Relaxed structures: K0.5Na0.5SbO3/PbTiO3 on GdScO3(001)

Each layer is strained to the substrate's lattice, and an alloy is one ordered cell. In a superlattice, the layers' middles were held while the interfaces relaxed.

A superlattice of the two layers (K5Na6O72Pb13Sb11Ti13), relaxed in r2SCAN:
120
Lattice="5.601 0 0 0 5.601 0 0 0 46.8733" pbc="T T T"
O 1.365 4.164 -0.004
Sb 0.015 5.598 0.039
Ti 2.871 2.818 0.09
O 4.215 4.162 0.148
K 2.813 5.597 1.926
O 0.109 0.261 1.979
O 2.652 2.682 1.958
Na 0.101 2.762 1.986
O 4.365 4.046 3.64
Sb 5.596 0 3.92
O 4.083 1.281 3.937
Sb 2.807 2.803 3.908
O 1.513 4.316 3.876
O 1.238 1.564 4.168
Na 5.545 2.849 5.848
K 2.766 0.027 5.852
O 3.068 2.97 5.857
O 5.449 5.315 5.862
O 1.243 1.557 7.513
Sb 0 0 7.801
O 4.088 1.287 7.802
Sb 2.8 2.8 7.801
O 1.513 4.314 7.801
O 4.358 4.044 8.09
O 0.163 0.278 9.752
O 2.522 2.638 9.752
Na 0.052 2.749 9.752
K 2.83 5.572 9.752
O 4.358 4.044 11.413
Sb 0 0 11.702
O 4.088 1.287 11.702
Sb 2.8 2.8 11.702
O 1.513 4.314 11.702
O 1.243 1.557 11.991
K 2.771 0.029 13.652
Na 5.549 2.852 13.652
O 3.079 2.963 13.652
O 5.438 5.323 13.652
O 1.245 1.557 15.311
Sb 0 0.002 15.597
O 4.094 1.298 15.607
Sb 2.799 2.804 15.598
O 1.506 4.311 15.594
O 4.353 4.051 15.884
O 0.169 0.282 17.545
Na 0.053 2.739 17.508
O 2.508 2.657 17.548
K 2.832 5.572 17.536
O 4.402 4.012 19.188
O 4.039 1.237 19.507
Sb 2.813 2.795 19.495
O 1.587 4.386 19.547
Sb 0.002 5.599 19.491
O 1.23 1.584 19.774
O 3.021 2.994 21.426
O 5.452 5.455 21.425
Na 5.546 2.722 21.586
Pb 2.791 5.501 21.611
O 1.385 1.495 23.267
O 4.198 1.456 23.439
Ti 2.79 2.663 23.402
O 1.431 4.294 23.372
Ti 5.589 5.468 23.404
O 4.197 4.274 23.534
Pb 5.587 2.562 25.316
O 2.703 2.866 25.349
O 0.11 0.127 25.351
Pb 2.775 5.348 25.371
O 4.191 4.274 27.232
O 4.225 1.477 27.255
Ti 2.801 2.655 27.319
Ti 5.591 5.467 27.316
O 1.395 1.47 27.411
O 1.416 4.276 27.382
O 5.487 0.067 29.271
Pb 0.001 2.622 29.269
O 2.92 2.882 29.272
Pb 2.786 5.421 29.279
O 1.398 1.402 31.132
O 1.402 4.203 31.132
Ti 0 0 31.231
Ti 2.8 2.8 31.231
O 4.199 1.398 31.329
O 4.203 4.199 31.329
O 0.133 0 33.186
Pb 2.81 0 33.186
O 2.667 2.801 33.186
Pb 5.591 2.8 33.186
O 4.199 1.398 35.043
O 4.203 4.199 35.043
Ti 0 0 35.141
Ti 2.8 2.8 35.141
O 1.398 1.402 35.24
O 1.402 4.203 35.24
Pb 2.791 0 37.097
O 5.468 0 37.097
Pb 0.01 2.801 37.097
O 2.934 2.8 37.097
Ti 0.1 0.012 39.027
O 1.332 1.399 38.959
O 1.324 4.184 38.994
O 4.133 1.381 39.105
Ti 2.922 2.81 39.063
O 4.135 4.206 39.124
O 5.563 0.024 41.014
Pb 3.033 0.057 41.004
O 2.638 2.744 41.009
Pb 0.233 2.833 41.013
Ti 0.121 0.002 42.933
O 4.129 4.21 42.877
O 1.322 1.386 43.048
O 4.111 1.366 42.96
Ti 2.939 2.834 42.997
O 1.317 4.172 42.965
Pb 2.924 0.096 44.884
Pb 0.233 2.824 44.948
O 2.774 2.847 44.928
O 5.443 5.492 44.933
O 1.375 1.397 46.695
O 4.161 1.372 46.827
